Relaxed surfaces of NbTe2 (P-3m1)

Miller indices refer to the conventional cell with roughly a = 3.7 Å, c = 6.8 Å. A slab's termination, or an adsorbate's site, needn't be the most stable one. Unless it was free, the lattice is the bulk crystal's, which may come from another functional.

A (0001) slab (2 Nb and 4 Te atoms), relaxed in RPBE:
6
Lattice="3.6961 0 0 -1.848 3.2009 0 0 0 25.3458" pbc="T T F"
Te 1.848 1.067 6.052
Nb 0 0 7.912
Te 0 2.134 9.77
Te 1.848 1.067 15.576
Nb 0 0 17.434
Te 0 2.134 19.294

A (0001) slab with H added as an adsorbate (1 H, 6 Nb and 12 Te atoms), relaxed in RPBE with the first 12 atoms held:
19
Lattice="0 6.4018 0 -5.5441 3.2009 0 0 0 25.3458" pbc="T T F"
Te -1.848 1.067 4.802
Te -3.696 4.268 4.802
Te 0 4.268 4.802
Nb 0 0 6.662
Nb -1.848 3.201 6.662
Nb -3.696 6.402 6.662
Te -3.696 2.134 8.52
Te 0 2.134 8.52
Te -1.848 5.335 8.52
Te -1.848 1.067 14.326
Te -3.696 4.268 14.326
Te 0 4.268 14.326
Nb 0 0.108 16.248
Nb -1.826 3.16 16.174
Nb -3.718 6.361 16.174
Te -1.908 5.299 18.034
Te -3.636 8.5 18.034
H 0 0.309 18.052
Te 0 2.335 18.109

A (0001) slab with H added as an adsorbate (1 H, 6 Nb and 12 Te atoms), relaxed in RPBE with the first 12 atoms held:
19
Lattice="0 6.4018 0 -5.5441 3.2009 0 0 0 25.3458" pbc="T T F"
Te -1.848 1.067 4.802
Te -3.696 4.268 4.802
Te 0 4.268 4.802
Nb 0 0 6.662
Nb -1.848 3.201 6.662
Nb -3.696 6.402 6.662
Te -3.696 2.134 8.52
Te 0 2.134 8.52
Te -1.848 5.335 8.52
Te -1.848 1.067 14.326
Te -3.696 4.268 14.326
Te 0 4.268 14.326
Nb -5.453 3.267 16.177
Nb -3.787 6.462 16.177
Nb -1.854 3.069 16.251
H -1.859 2.623 18.03
Te -1.849 5.358 17.973
Te -5.399 5.279 18.116
Te -3.853 8.477 18.117

A (0001) slab with H added as an adsorbate (1 H, 6 Nb and 12 Te atoms), relaxed in RPBE with the first 12 atoms held:
19
Lattice="0 6.4018 0 -5.5441 3.2009 0 0 0 25.3458" pbc="T T F"
Te -1.848 1.067 4.802
Te -3.696 4.268 4.802
Te 0 4.268 4.802
Nb 0 0 6.662
Nb -1.848 3.201 6.662
Nb -3.696 6.402 6.662
Te -3.696 2.134 8.52
Te 0 2.134 8.52
Te -1.848 5.335 8.52
Te -1.848 1.067 14.326
Te -3.696 4.268 14.326
Te 0 4.268 14.326
Nb -0.161 0.093 16.271
Nb -1.848 3.015 16.271
Nb -3.535 6.495 16.271
H -1.848 1.067 16.751
Te -3.79 2.188 18.136
Te -1.848 5.227 18.136
Te -5.451 5.389 18.136

A (0001) slab with OH added as an adsorbate (1 H, 6 Nb, 1 O and 12 Te atoms), relaxed in RPBE with the first 12 atoms held:
20
Lattice="0 6.4018 0 -5.5441 3.2009 0 0 0 25.3458" pbc="T T F"
Te -1.848 1.067 4.802
Te -3.696 4.268 4.802
Te 0 4.268 4.802
Nb 0 0 6.662
Nb -1.848 3.201 6.662
Nb -3.696 6.402 6.662
Te -3.696 2.134 8.52
Te 0 2.134 8.52
Te -1.848 5.335 8.52
Te -1.848 1.067 14.326
Te -3.696 4.268 14.326
Te 0 4.268 14.326
Nb -2.212 3.412 16.302
Nb -3.327 6.615 16.305
Nb -5.544 9.195 16.291
Te -5.541 5.333 17.392
Te -3.701 2.146 18.318
Te -1.841 5.345 18.318
O -5.538 5.165 19.425
H -5.481 6.071 19.784

A (0001) slab with OH added as an adsorbate (1 H, 6 Nb, 1 O and 12 Te atoms), relaxed in RPBE with the first 12 atoms held:
20
Lattice="0 6.4018 0 -5.5441 3.2009 0 0 0 25.3458" pbc="T T F"
Te -1.848 1.067 4.802
Te -3.696 4.268 4.802
Te 0 4.268 4.802
Nb 0 0 6.662
Nb -1.848 3.201 6.662
Nb -3.696 6.402 6.662
Te -3.696 2.134 8.52
Te 0 2.134 8.52
Te -1.848 5.335 8.52
Te -1.848 1.067 14.326
Te -3.696 4.268 14.326
Te 0 4.268 14.326
Nb -1.848 3.212 16.205
Nb -3.686 6.396 16.201
Nb -0.011 6.396 16.201
Te -1.848 5.337 17.938
Te -5.539 5.331 18.048
Te -3.701 8.532 18.048
O -1.848 5.443 20.028
H -1.848 4.524 20.358
